Cs2NaLi3F6 (C2)

Cs2NaLi3F6 was built from CsNa2F3 (Immm; itself a constructed crystal) by replacing 75% of the Na by Li in an ordered pattern.

We optimised the atoms and lattice with plane-wave r2SCAN in our DFT code, keeping the symmetry. We then ran the hybrid HSE06 (our DFT code) on the result. For comparison we relaxed it with PBEsol (our DFT code).

Computing times, on virtual CPUs of a shared AMD EPYC server
Method | k-points | One run
r2SCAN (our DFT code) | 5×4×5 | 49 s on 1 CPU
PBEsol (our DFT code) | 5×4×5 | 38 s on 1 CPU
r2SCAN+D3(BJ)-ATM (our DFT code) | 5×4×5 | 23 s on 1 CPU
HSE06 (our DFT code) | 3×3×3 | 57 s on 1 CPU
RPA@r2SCAN (VASP) | n/a | not given
HSE06+BSE (VASP) | 3×3×3 | not given
One run is the wall time to compute the 12-atom cell from scratch, at fixed geometry with those k-points, plus any analysis of its bands, orbitals and charges, which differs between methods. Semilocal runs correct the energies, forces and stresses of HSE06 (our DFT code) for a coarse k-mesh, and a single run's time leaves them out. The time of a method with +BSE in its name includes its semilocal bands and screening, but not the run whose gap it borrows. The RPA's time for a cell covers about twenty starts of its program, on the primitive cell and several k-meshes, which count as one run.

A machine-learned potential finds that this structure, once disturbed, distorts and gains at least 19 meV per atom. The HSE06 k-mesh is coarse, which can put its gap about 0.05 eV off.

{"space_group": "C2 (No. 5)", "abc_angstrom": [5.787, 10.367, 5.783], "angles": [90, 90.24, 90], "sites": [["F", "2b", 0, 0.018, 0.5], ["F", "2a", 0, 0.4983, 0], ["F", "4c", 0.213, 0.2505, 0.2632], ["F", "4c", 0.2337, 0.7453, 0.2147], ["Li", "2b", 0, 0.1934, 0.5], ["Li", "2a", 0, 0.6851, 0], ["Li", "2a", 0, 0.3055, 0], ["Na", "2b", 0, 0.8078, 0.5], ["Cs", "2a", 0, 0.0014, 0], ["Cs", "2b", 0, 0.4989, 0.5]]}

Property | Method and value
Band gap (eV) | r2SCAN gives 7.77, HSE06 gives 8.91, PBEsol gives 6.72
Formation energy (eV/atom) | r2SCAN gives −2.978, PBEsol gives −2.771
Volume per atom (Å³) | r2SCAN gives 14.46, PBEsol gives 14.41
Harmonic-mean electron mass (m_e) | r2SCAN gives 0.543, HSE06 gives 0.528, PBEsol gives 0.522

In r2SCAN the gap is direct in this ordered cell; the valence edge is mainly F p. Excitons were added by the Bethe-Salpeter equation (HSE06+BSE, in VASP), on PBEsol bands moved rigidly to the gap of HSE06. A supercell's folded zone can make an indirect gap and its exciton count as direct. In tests, such excitons' binding energies lay up to 35% above those of published calculations. The ions are held still. In a polar crystal their screening weakens the real binding, at times severalfold if it is well under 1 eV. The equation's k-mesh and limited bands can put its refractive index 5% off, or 10% near the absorption edge. HSE06's gap is often 1 to 3 eV too narrow in a wide-gap crystal, and about 1 eV in a thin film, which puts the excitons too low by as much, and an index up to 15% too high. In HSE06+BSE, the lowest direct exciton's binding energy is 1.59 eV, the lowest bright exciton's energy is 7.32 eV and the mean refractive index at 589 nm is 1.60. The binding energy counts from the smallest direct gap, and that exciton is bright.

At 0 K, r2SCAN finds it unstable, with imaginary vibration at the zone centre (down to 110i cm⁻¹). The RPA's numerical error is about 5 meV per atom in a crystal with a clear gap and 15 in one without, or at times three times that, so it doesn't resolve smaller differences. In RPA@r2SCAN (VASP), at the r2SCAN geometry, this crystal's formation energy from the elements is −2.970 eV/atom.